Relaxed structures: Tl3ClBr2

In Tl3ClBr2, every Tl atom was replaced by K, Ag or In. Each began in the structure of Tl3ClBr2, and the atoms and the lattice relaxed within its symmetry.

K3ClBr2 (P-6m2), relaxed in PBEsol (VASP):
{"group": "P-6m2", "cell": {"a": 4.429, "c": 11.884}, "sites": [["Br", "2h", "1/3", "2/3", 0.3271], ["Cl", "1a", 0, 0, 0], ["K", "1f", "2/3", "1/3", 0.5], ["K", "2i", "2/3", "1/3", 0.1571]]}

K3ClBr2 (P-6m2), held on the lattice of Tl3ClBr2, relaxed in PBEsol (VASP):
{"group": "P-6m2", "cell": {"a": 4.423, "c": 11.976}, "sites": [["Br", "2h", "1/3", "2/3", 0.3273], ["Cl", "1a", 0, 0, 0], ["K", "1f", "2/3", "1/3", 0.5], ["K", "2i", "2/3", "1/3", 0.1572]]}
